Relaxed structures from a DFT study of an N vacancy in a stack of amorphous SiO2 between TiN(001) electrodes with 1.7 more O per nm²

They can include metastable forms and reference structures, such as a clean host or a free molecule. Learned potentials proposed many of the starting structures, and made any amorphous part.

A periodic cell (N64O92Si44Ti65), relaxed in r2SCAN:
265
Lattice="10.79 0 0 0 10.79 0 -0.142 -1.2255 29.3194" pbc="T T T"
N 3.229 2.689 0.049
N 4.899 5.159 0.039
N 2.39 6.88 0.031
N 3.999 9.327 0.042
N 1.542 0.207 0.112
Ti 3.624 0.56 0.096
N 5.737 1.027 0.118
Ti 7.821 1.385 0.131
N 9.921 1.856 0.1
Ti 9.57 3.951 0.092
N 0.768 4.345 0.062
Ti 4.427 7.308 0.053
N 6.578 7.696 0.113
N 10.68 8.513 0.136
N 8.242 10.175 0.057
Ti 1.187 2.278 0.201
Ti 2.814 4.758 0.161
N 9.026 6.025 0.151
Ti 8.638 8.114 0.215
Ti 10.28 10.602 0.221
N 3.66 0.615 2.147
N 5.335 3.115 2.12
N 2.827 4.775 2.142
Ti 4.937 5.175 2.138
N 6.975 5.592 2.13
N 4.472 7.25 2.138
N 6.134 9.749 2.148
Ti 1.595 0.146 2.204
Ti 5.728 1.043 2.165
N 7.798 1.464 2.16
Ti 9.863 1.898 2.206
N 1.178 2.279 2.168
Ti 3.301 2.689 2.157
N 9.451 3.938 2.162
Ti 0.718 4.391 2.192
Ti 9.032 5.976 2.2
N 0.33 6.43 2.157
Ti 2.406 6.897 2.169
Ti 6.522 7.65 2.186
N 8.63 8.089 2.193
Ti 10.755 8.476 2.218
N 1.988 8.918 2.154
Ti 4.04 9.331 2.153
Ti 8.192 10.182 2.2
N 10.286 10.581 2.195
Ti 7.375 3.531 2.303
Ti 3.67 0.619 4.23
N 1.585 0.196 4.291
N 5.72 1.031 4.283
Ti 7.792 1.413 4.311
N 9.882 1.864 4.325
Ti 1.179 2.284 4.307
N 3.239 2.692 4.264
Ti 5.28 3.117 4.327
N 7.386 3.528 4.305
Ti 9.487 3.951 4.292
N 0.751 4.364 4.293
Ti 2.825 4.776 4.257
N 4.894 5.188 4.272
Ti 6.951 5.623 4.277
N 9.045 6.015 4.313
Ti 0.337 6.429 4.302
N 2.399 6.855 4.282
Ti 4.474 7.254 4.288
N 6.546 7.681 4.29
Ti 8.625 8.092 4.314
N 10.717 8.489 4.297
N 4.061 9.336 4.284
Ti 6.147 9.738 4.303
N 8.21 10.153 4.297
Ti 10.281 10.565 4.301
Ti 1.99 8.917 4.358
Ti 3.213 2.669 6.343
N 10.291 -0.218 6.413
Ti 1.616 0.189 6.395
N 3.662 0.633 6.436
Ti 5.713 1.042 6.397
N 7.803 1.449 6.443
Ti 9.866 1.875 6.366
N 1.152 2.278 6.373
N 5.308 3.122 6.413
Ti 7.428 3.566 6.36
Ti 0.68 4.36 6.402
N 2.815 4.776 6.406
Ti 4.934 5.198 6.405
Ti 9.023 5.96 6.425
Ti 2.411 6.864 6.387
N 4.473 7.266 6.426
Ti 6.537 7.636 6.388
N 8.63 8.074 6.41
Ti 10.723 8.486 6.394
N 2.002 8.918 6.438
Ti 4.067 9.373 6.401
N 6.14 9.744 6.42
Ti 8.197 10.161 6.38
N 9.453 3.92 6.5
N 6.973 5.596 6.464
N 0.326 6.422 6.457
Ti 10.287 -0.343 8.433
Ti 7.783 1.277 8.433
Ti 1.255 2.257 8.39
N 3.216 2.728 8.392
Ti 5.158 3.116 8.379
Ti 2.818 4.78 8.424
Ti 8.636 8.087 8.401
N 1.597 0.191 8.49
N 5.771 1.097 8.549
N 0.736 4.321 8.461
N 2.434 6.856 8.504
Ti 4.44 7.259 8.46
N 6.537 7.675 8.474
N 10.707 8.48 8.541
Ti 2.015 8.948 8.461
N 4.057 9.395 8.504
N 8.232 10.137 8.482
N 4.896 5.177 8.557
N 9.024 6.011 8.554
Ti 0.369 6.47 8.645
Ti 6.123 9.751 8.567
Ti 3.694 0.682 8.718
Ti 9.577 4.092 8.796
Ti 6.895 5.785 8.766
N 9.797 1.788 9.031
O 6.326 9.62 10.439
O 1.141 2.085 10.529
O 0.62 6.085 10.472
O 3.636 1.434 10.581
Si 10.415 1.46 10.606
O 6.836 5.842 10.642
O 10.487 -0.213 10.683
O 9.328 4.12 10.699
O 2.635 4.097 10.869
O 4.153 8.036 10.913
O 1.752 8.783 10.94
Si 2.6 2.453 11.243
Si 1.516 5.213 11.464
Si 5.43 8.939 11.53
Si 0.658 9.72 11.716
O 8.535 7.553 11.807
Si 2.824 7.864 11.846
O 9.845 2.014 12.009
Si 7.155 6.661 11.97
Si 9.863 3.664 12.149
O 2.446 6.341 12.179
O 0.558 4.306 12.401
O 6.09 7.778 12.423
O 4.903 10.088 12.538
O 1.402 0.048 12.554
O 10.68 8.735 12.693
O 2.506 2.294 12.87
Si 9.358 7.958 13.144
O 7.279 5.748 13.305
O 3.009 8.551 13.304
O 9.085 3.969 13.536
Si 2.023 0.986 13.709
Si 4.062 9.678 13.848
O 9.729 6.551 13.869
Si 8.605 5.385 14.146
O 8.562 8.934 14.171
O 3.268 0.191 14.383
O 0.891 1.233 14.832
O 5.037 9.049 14.954
O 8.331 5.419 15.739
Si 8.73 9.246 15.765
O 9.993 -0.522 15.989
Si 0.421 0.555 16.244
O 7.236 9.698 16.32
Si 5.661 9.186 16.435
O 9.209 7.864 16.451
O 1.833 0.078 16.923
Si 9.12 6.307 16.853
O 10.549 5.586 17.087
O 4.543 -0.675 17.21
O 10.537 1.669 17.185
O 5.692 7.726 17.163
Si 3.027 -0.542 17.844
O 2.397 8.77 18.12
O 8.411 6.316 18.299
O 1.892 6.089 18.363
Si 0.529 5.212 18.471
Si 10.549 2.199 18.706
O 0.585 3.603 18.656
Si 5.6 7.323 18.736
O 6.067 5.775 18.96
Si 2.531 7.435 19.009
O 3.294 0.362 19.179
O 9 2.281 19.226
O 4.095 7.248 19.283
O 6.314 8.589 19.507
O 0.547 1.137 19.639
O 6.909 0.526 19.733
O 10.46 5.705 19.767
Si 8.945 6.255 19.827
O 6.65 3.176 19.951
Si 7.691 1.918 20.136
Si 6.47 4.784 20.191
O 1.84 7.716 20.452
O 8.971 7.718 20.45
Si 6.376 9.926 20.456
O 7.938 5.299 20.666
Si 3.485 0.273 20.799
O 10.153 -0.839 20.924
O 2.469 5.178 20.949
O 4.858 -0.605 21.035
Si 0.515 0.297 21.025
O 2.018 -0.274 21.313
O 5.299 5.026 21.276
Si 9.023 8.935 21.491
Si 2.013 6.629 21.631
O 7.529 9.581 21.565
O 3.692 1.651 21.656
O 8.193 1.701 21.675
Si 3.831 5.175 21.9
O 0.022 1.298 22.196
O 0.707 6.657 22.528
O 3.433 6.668 22.495
Si 9.357 1.655 22.811
O 9.505 8.391 22.938
O 3.645 4 22.957
Si 3.688 2.401 23.104
O 9.142 5.82 23.175
O 9.506 3.156 23.385
Si 10.21 7.012 23.426
O 7.095 4.088 23.709
O 5.145 2.153 23.829
O 2.33 2.07 23.941
Si 8.675 4.45 23.889
O 9.041 0.553 23.986
Si 6.123 3.154 24.645
O -0.031 7.19 24.938
O 3.877 0.125 25.111
O 1.783 9.198 25.054
Si 1.44 2.173 25.292
O 0.315 1.026 25.446
O 9.066 4.712 25.428
Si 9.701 0.208 25.456
O 0.674 3.57 25.524
O 5.141 4.149 25.473
O 4.147 8.234 25.528
O 6.293 6.588 25.582
O 7.137 2.409 25.663
Si 3.224 9.526 25.683
Si 0.561 8.414 25.829
O 10.108 9.483 25.879
Si 10.216 4.151 26.399
Si 5.798 5.258 26.43
Si 5.296 7.57 26.429
O 2.493 1.959 26.523
O 8.622 0.612 26.613
Si 3.741 0.918 26.569
Si 7.965 2.076 27.014
O 3.239 -0.567 27.239
O 9.397 2.945 27.212
O 4.644 6.194 27.233
O 1.224 7.961 27.226
O 4.991 1.579 27.256
O 6.883 4.616 27.382
O -0.011 5.217 27.421
O 5.994 8.599 27.393
N 7.376 2.113 28.647
Ti 1.717 7.716 29.059
Ti 5.105 1.845 29.171
Ti 6.834 4.487 29.282
Ti 0.185 5.232 29.281
Ti 6.059 8.531 29.295
